Relaxed crystal structures

GaAlO3 (R32), relaxed in r2SCAN+rVV10:
{"group": "R32", "cell": {"a": 4.868, "c": 13.181}, "sites": [["Ga", "6c", 0, 0, 0.1044], ["Al", "6c", 0, 0, 0.397], ["O", "9d", 0.3165, 0, 0], ["O", "9e", 0.7054, 0, 0.5]]}

LaGaOSe2 (Pca21), relaxed in r2SCAN+rVV10:
{"group": "Pca2_1", "cell": {"a": 5.963, "b": 12.197, "c": 5.948}, "sites": [["La", "4a", 0.0026, 0.0964, 0], ["Ga", "4a", 0.0794, 0.3987, 0.4059], ["O", "4a", 0.2507, 0.9986, 0.7469], ["Se", "4a", 0.0073, 0.7798, 1.0026], ["Se", "4a", 0.0241, 0.4137, 1.0009]]}

LaGaOS2 (Pbcm), relaxed in r2SCAN+rVV10:
{"group": "Pbcm", "cell": {"a": 5.77, "b": 11.446, "c": 5.549}, "sites": [["La", "4d", 0.1499, 0.1073, 0.25], ["Ga", "4d", 0.4804, 0.8356, 0.25], ["O", "4c", 0.3762, 0.25, 0], ["S", "4d", 0.0979, 0.8448, 0.25], ["S", "4d", 0.3431, 0.511, 0.25]]}

Rb2LiGaF6 (R-3m), relaxed in r2SCAN+rVV10:
{"group": "R-3m", "cell": {"a": 5.791, "c": 28.197}, "sites": [["Rb", "6c", 0, 0, 0.1274], ["Rb", "6c", 0, 0, 0.2836], ["Li", "6c", 0, 0, 0.4039], ["Ga", "3a", 0, 0, 0], ["Ga", "3b", 0, 0, 0.5], ["F", "18h", 0.1492, 0.8508, 0.4591], ["F", "18h", 0.1568, 0.8432, 0.0383]]}

Cs2NaGaF6 (R-3m), relaxed in r2SCAN+rVV10:
{"group": "R-3m", "cell": {"a": 6.173, "c": 29.921}, "sites": [["Cs", "6c", 0, 0, 0.1277], ["Cs", "6c", 0, 0, 0.282], ["Na", "6c", 0, 0, 0.403], ["Ga", "3a", 0, 0, 0], ["Ga", "3b", 0, 0, 0.5], ["F", "18h", 0.1423, 0.8577, 0.4619], ["F", "18h", 0.1467, 0.8533, 0.0362]]}

Ga2O3 (R-3c), relaxed in r2SCAN+rVV10:
{"group": "R-3c", "cell": {"a": 4.976, "c": 13.399}, "sites": [["Ga", "12c", 0, 0, 0.1445], ["O", "18e", 0.3036, 0, 0.25]]}

Sr2GaSbO6 (I4/m), relaxed in r2SCAN+rVV10:
{"group": "I4/m", "cell": {"a": 5.519, "c": 7.938}, "sites": [["Sr", "4d", 0, 0.5, 0.25], ["Ga", "2a", 0, 0, 0], ["Sb", "2b", 0, 0, 0.5], ["O", "4e", 0, 0, 0.251], ["O", "8h", 0.2148, 0.2846, 0]]}
